Relaxed structures: Ga(010) on TaN(110) (rock salt structure)

The metal film is strained to fit the substrate, and the learned potential PET-MAD placed it. DFT then relaxed the substrate's upper half and the film's two nearest planes, with the rest of the film rigid.

The substrate's slab alone (36 N and 36 Ta atoms), relaxed in r2SCAN+rVV10:
72
Lattice="6.2042 0 0 0 13.1611 0 0 0 30.0772" pbc="T T F"
N 0 2.274 5.5
N 3.102 2.274 5.5
N 0 6.661 5.5
N 3.102 6.661 5.5
N 0 11.048 5.5
N 3.102 11.048 5.5
Ta 0 0.008 5.679
Ta 3.102 0.008 5.679
Ta 0 4.395 5.679
Ta 3.102 4.395 5.679
Ta 0 8.782 5.679
Ta 3.102 8.782 5.679
Ta 1.551 2.477 6.866
Ta 4.653 2.477 6.866
Ta 1.551 6.864 6.866
Ta 4.653 6.864 6.866
Ta 1.551 11.251 6.866
Ta 4.653 11.251 6.866
N 1.551 0.369 7.075
N 4.653 0.369 7.075
N 1.551 4.756 7.075
N 4.653 4.756 7.075
N 1.551 9.143 7.075
N 4.653 9.143 7.075
Ta 0 0 8.581
Ta 3.102 0 8.581
N 0 2.193 8.581
N 3.102 2.193 8.581
Ta 0 4.387 8.581
Ta 3.102 4.387 8.581
N 0 6.581 8.581
N 3.102 6.581 8.581
Ta 0 8.774 8.581
Ta 3.102 8.774 8.581
N 0 10.968 8.581
N 3.102 10.968 8.581
Ta 1.552 2.502 10.01
Ta 4.653 2.48 10.014
Ta 1.551 11.273 10.027
Ta 4.653 11.274 10.012
N 1.552 0.314 10.11
N 4.653 0.299 10.142
Ta 1.548 6.832 10.051
Ta 4.655 6.823 10.054
N 1.552 9.076 10.123
N 4.653 9.072 10.12
N 4.653 4.645 10.175
N 1.55 4.66 10.176
N 0.006 2.459 11.609
N 3.097 2.459 11.609
N 3.109 6.605 11.612
N 6.198 6.604 11.615
N 3.11 11.095 11.592
N 6.197 11.094 11.593
Ta 0.023 0.22 11.792
Ta 3.081 0.22 11.793
Ta 3.106 8.868 11.792
Ta 6.202 8.868 11.792
Ta 0 4.542 12.003
Ta 3.101 4.541 12.001
Ta 1.552 11.204 13.013
Ta 4.654 11.177 13.017
Ta 1.552 2.034 13.107
Ta 4.654 2.04 13.092
Ta 1.552 7.086 13.061
Ta 4.654 7.078 13.072
N 1.554 4.543 13.173
N 4.655 4.549 13.174
N 4.655 0.032 13.315
N 1.552 9.124 13.262
N 4.654 9.12 13.284
N 1.552 0.033 13.379

The strained film alone (48 Ga atoms), relaxed in r2SCAN+rVV10:
48
Lattice="6.2042 0 0 0 13.1611 0 0 0 30.0772" pbc="T T F"
Ga 1.997 3.378 14.718
Ga 3.533 1.401 15.141
Ga 5.79 11.165 15.107
Ga 6.027 2.014 15.422
Ga 0.072 4.872 15.506
Ga 2.864 7.989 15.555
Ga 3.377 10.621 15.662
Ga 4.458 6.291 16.722
Ga 4.344 3.505 16.825
Ga 1.203 9.999 16.807
Ga 0.805 7.171 16.863
Ga 5.044 8.993 16.917
Ga 6.146 12.929 16.966
Ga 2.171 4.902 17.065
Ga 3.294 12.761 17.169
Ga 1.723 1.822 17.25
Ga 4.887 0.106 19.277
Ga 4.359 2.836 19.277
Ga 1.785 3.396 19.277
Ga 1.257 6.127 19.277
Ga 4.887 6.686 19.277
Ga 4.359 9.417 19.277
Ga 1.785 9.976 19.277
Ga 1.257 12.707 19.277
Ga 2.808 1.191 20.702
Ga 0.234 1.751 20.702
Ga 5.91 4.482 20.702
Ga 3.336 5.041 20.702
Ga 2.808 7.772 20.702
Ga 0.234 8.331 20.702
Ga 5.91 11.062 20.702
Ga 3.336 11.622 20.702
Ga 5.91 1.191 23.059
Ga 3.336 1.751 23.059
Ga 2.808 4.482 23.059
Ga 0.234 5.041 23.059
Ga 5.91 7.772 23.059
Ga 3.336 8.331 23.059
Ga 2.808 11.062 23.059
Ga 0.234 11.622 23.059
Ga 1.785 0.106 24.484
Ga 1.257 2.836 24.484
Ga 4.887 3.396 24.484
Ga 4.359 6.127 24.484
Ga 1.785 6.686 24.484
Ga 1.257 9.417 24.484
Ga 4.887 9.977 24.484
Ga 4.359 12.707 24.484

The substrate's slab alone (36 N and 36 Ta atoms), relaxed in r2SCAN+rVV10:
72
Lattice="6.2042 0 0 0 13.1611 0 0 0 30.0772" pbc="T T F"
N 0 2.274 5.5
N 3.102 2.274 5.5
N 0 6.661 5.5
N 3.102 6.661 5.5
N 0 11.048 5.5
N 3.102 11.048 5.5
Ta 0 0.008 5.679
Ta 3.102 0.008 5.679
Ta 0 4.395 5.679
Ta 3.102 4.395 5.679
Ta 0 8.782 5.679
Ta 3.102 8.782 5.679
Ta 1.551 2.477 6.866
Ta 4.653 2.477 6.866
Ta 1.551 6.864 6.866
Ta 4.653 6.864 6.866
Ta 1.551 11.251 6.866
Ta 4.653 11.251 6.866
N 1.551 0.369 7.075
N 4.653 0.369 7.075
N 1.551 4.756 7.075
N 4.653 4.756 7.075
N 1.551 9.143 7.075
N 4.653 9.143 7.075
Ta 0 0 8.581
Ta 3.102 0 8.581
N 0 2.193 8.581
N 3.102 2.193 8.581
Ta 0 4.387 8.581
Ta 3.102 4.387 8.581
N 0 6.581 8.581
N 3.102 6.581 8.581
Ta 0 8.774 8.581
Ta 3.102 8.774 8.581
N 0 10.968 8.581
N 3.102 10.968 8.581
N 1.552 0.284 10.105
N 4.653 0.284 10.105
Ta 1.553 2.46 10.073
Ta 4.652 2.46 10.073
N 1.551 4.67 10.105
N 4.654 4.67 10.105
Ta 1.551 6.848 10.07
Ta 4.654 6.848 10.07
N 1.551 9.059 10.105
N 4.654 9.059 10.105
Ta 1.55 11.235 10.071
Ta 4.655 11.235 10.071
N 0 2.123 11.58
N 3.102 2.122 11.583
N 0 6.51 11.58
N 3.102 6.51 11.578
N 0 10.896 11.581
N 3.102 10.897 11.579
Ta 0 0.017 11.812
Ta 3.102 0.017 11.813
Ta 0 4.405 11.814
Ta 3.102 4.404 11.813
Ta 0 8.791 11.812
Ta 3.102 8.792 11.81
Ta 1.551 2.471 12.992
Ta 4.654 2.471 12.992
Ta 1.552 6.858 12.991
Ta 4.652 6.859 12.991
Ta 1.552 11.246 12.992
Ta 4.653 11.246 12.992
N 1.551 0.225 13.185
N 4.654 0.225 13.185
N 1.552 4.613 13.184
N 4.653 4.613 13.184
N 1.551 8.999 13.182
N 4.653 8.999 13.182

The strained film alone (48 Ga atoms), relaxed in r2SCAN+rVV10:
48
Lattice="6.2042 0 0 0 13.1611 0 0 0 30.0772" pbc="T T F"
Ga 4.992 1.024 15.441
Ga 2.525 1.732 15.446
Ga 1.89 4.314 15.441
Ga 5.627 5.022 15.446
Ga 4.992 7.605 15.441
Ga 2.525 8.312 15.446
Ga 1.89 10.895 15.441
Ga 5.627 11.603 15.446
Ga 0.97 0.094 16.881
Ga 0.348 2.656 16.879
Ga 4.072 3.385 16.881
Ga 3.45 5.946 16.879
Ga 0.97 6.675 16.881
Ga 0.348 9.236 16.879
Ga 4.072 9.965 16.881
Ga 3.45 12.526 16.879
Ga 4.027 0.01 19.259
Ga 3.5 2.741 19.259
Ga 0.925 3.3 19.259
Ga 0.398 6.031 19.259
Ga 4.027 6.59 19.259
Ga 3.5 9.321 19.259
Ga 0.925 9.881 19.259
Ga 0.398 12.611 19.259
Ga 1.949 1.096 20.683
Ga 5.579 1.655 20.683
Ga 5.051 4.386 20.683
Ga 2.476 4.945 20.683
Ga 1.949 7.676 20.683
Ga 5.579 8.236 20.683
Ga 5.051 10.966 20.683
Ga 2.476 11.526 20.683
Ga 5.051 1.095 23.04
Ga 2.476 1.655 23.04
Ga 1.949 4.386 23.04
Ga 5.579 4.945 23.04
Ga 5.051 7.676 23.04
Ga 2.476 8.236 23.04
Ga 1.949 10.966 23.04
Ga 5.579 11.526 23.04
Ga 0.925 0.01 24.465
Ga 0.398 2.741 24.465
Ga 4.027 3.3 24.465
Ga 3.5 6.031 24.465
Ga 0.925 6.59 24.465
Ga 0.398 9.321 24.465
Ga 4.027 9.881 24.465
Ga 3.5 12.611 24.465
